Relaxed structures: Fm-3m LaTe(100) on P213 CoSi(100)

1 cell of LaTe(100) on 1 of CoSi(100), with [01-1] along [010]; the film is strained by −4.3% and −4.3% in the plane and +0.8% along its normal. The learned potential PET-MAD placed the film on the substrate, for up to three pairs of terminations. DFT then relaxed up to 6 Å on each side of the interface, with the rest of the substrate held and the rest of the film rigid, and the same atoms of each slab alone.

The interface (12 Co, 4 La, 12 Si and 4 Te atoms), relaxed in r2SCAN+rVV10:
32
Lattice="4.3759 0 0 0 4.3759 0 0 0 38.4" pbc="T T F"
Si 2.671 2.561 7.02
Co 0.473 1.757 7.087
Si 0.418 3.941 7.663
Co 2.644 0.418 7.896
Si 3.968 1.772 9.162
Co 1.739 2.651 9.175
Si 1.769 0.405 9.977
Co 3.916 3.902 10.056
Co 0.455 1.722 11.308
Si 2.596 2.591 11.349
Co 2.644 0.456 12.209
Si 0.41 3.966 12.163
Si 3.966 1.778 13.531
Co 1.732 2.644 13.486
Si 1.775 0.407 14.344
Co 3.92 3.918 14.391
Co 0.45 1.714 15.674
Si 2.606 2.583 15.714
Si 0.385 3.953 16.54
Co 2.651 0.445 16.565
Co 1.695 2.622 17.811
Si 3.92 1.787 18.047
Si 1.688 0.384 18.604
Co 3.882 3.955 18.792
La 1.571 2.383 20.788
Te 3.762 0.14 21.511
Te 1.559 2.285 24.546
La 3.747 0.094 24.738
Te 3.748 0.091 27.839
La 1.558 2.279 28.076
La 3.746 0.094 30.946
Te 1.558 2.282 31.481

The strained slab of Fm-3m LaTe(100) alone (4 La and 4 Te atoms), relaxed in r2SCAN+rVV10:
8
Lattice="4.3759 0 0 0 4.3759 0 0 0 24" pbc="T T F"
Te 3.733 0.053 6.732
La 1.545 2.241 7.412
La 3.733 0.052 10.089
Te 1.545 2.24 10.574
Te 3.734 0.052 13.526
La 1.544 2.239 13.763
La 3.732 0.055 16.633
Te 1.543 2.242 17.169
